Relaxed structures: P6/mmm NdGa2(10-11) on Fm-3m Au(110)

2 cells of NdGa2(10-11) on 4 of Au(110), with [1-210] along [001]; the film is strained by +3.0% and −2.8% in the plane and +0.2% along its normal. The learned potential PET-MAD placed the film on the substrate, for up to three pairs of terminations. DFT then relaxed up to 6 Å on each side of the interface, with the rest of the substrate held and the rest of the film rigid, and the same atoms of each slab alone.

The interface (32 Au, 20 Ga and 10 Nd atoms), relaxed in r2SCAN+rVV10:
62
Lattice="0 4.1116 0 -11.6294 0 0 0 0 38.4" pbc="T T F"
Au -10.17 2.052 7.158
Au -7.262 2.052 7.158
Au -4.355 2.052 7.158
Au -1.448 2.052 7.158
Au -11.625 4.108 8.417
Au -8.717 4.108 8.417
Au -5.81 4.108 8.417
Au -2.903 4.108 8.417
Au -10.172 2.054 10.001
Au -7.264 2.054 10.001
Au -4.357 2.054 10.001
Au -1.45 2.054 10.001
Au -11.628 0.001 11.415
Au -8.72 0.001 11.415
Au -5.813 0.001 11.415
Au -2.906 0.001 11.415
Au -10.172 2.047 12.931
Au -7.248 2.029 12.867
Au -4.358 2.063 12.932
Au -1.433 2.082 12.866
Au -11.611 0.101 14.349
Au -2.916 0.052 14.284
Au -5.797 4.007 14.35
Au -8.733 4.054 14.285
Au -7.375 1.816 15.723
Au -1.559 2.287 15.723
Au -4.328 1.541 16.125
Au -10.145 2.555 16.12
Au -0.136 0.505 17.179
Au -5.949 3.591 17.179
Au -8.916 0.631 17.694
Au -3.101 3.462 17.698
Ga -1.627 1.007 19.091
Ga -7.443 3.084 19.088
Nd -4.96 1.207 19.411
Nd -10.775 2.885 19.409
Ga -8.226 1.027 20.177
Ga -2.41 3.063 20.18
Ga -10.063 0.978 21.791
Ga -4.25 3.113 21.792
Nd -1.665 1.021 22.331
Nd -7.479 3.071 22.33
Ga -4.927 1.05 22.839
Ga -10.741 3.04 22.839
Ga -6.514 1.019 24.698
Ga -0.699 3.075 24.698
Nd -9.911 1.017 25.108
Nd -4.096 3.073 25.108
Ga -1.676 1.019 25.523
Ga -7.491 3.075 25.523
Ga -3.054 1.013 27.59
Ga -8.869 3.069 27.59
Nd -6.451 1.013 27.902
Nd -0.636 3.068 27.902
Ga -9.86 1.012 28.452
Ga -4.045 3.068 28.452
Ga -11.446 1.005 30.429
Ga -5.631 3.061 30.429
Nd -3.185 1.008 30.832
Nd -8.999 3.064 30.832
Ga -6.758 1.006 31.084
Ga -0.943 3.062 31.084

The strained slab of P6/mmm NdGa2(10-11) alone (20 Ga and 10 Nd atoms), relaxed in r2SCAN+rVV10:
30
Lattice="0 4.1116 0 -11.6294 0 0 0 0 25.6" pbc="T T F"
Ga -1.333 1.01 6.882
Ga -7.147 3.066 6.882
Nd -4.93 1.01 7.231
Nd -10.744 3.066 7.231
Ga -8.234 1.01 7.637
Ga -2.419 3.066 7.637
Ga -9.903 1.01 9.499
Ga -4.089 3.066 9.499
Nd -1.636 1.01 10.036
Nd -7.45 3.065 10.036
Ga -4.922 1.01 10.463
Ga -10.736 3.066 10.463
Ga -6.45 1.012 12.384
Ga -0.636 3.068 12.384
Nd -9.848 1.01 12.793
Nd -4.033 3.066 12.793
Ga -1.613 1.012 13.209
Ga -7.427 3.068 13.209
Ga -2.991 1.006 15.275
Ga -8.806 3.061 15.275
Nd -6.388 1.005 15.588
Nd -0.573 3.061 15.588
Ga -9.796 1.005 16.137
Ga -3.982 3.061 16.137
Ga -11.383 0.998 18.114
Ga -5.568 3.054 18.114
Nd -3.122 1.001 18.518
Nd -8.936 3.057 18.518
Ga -6.694 0.999 18.769
Ga -0.88 3.054 18.769
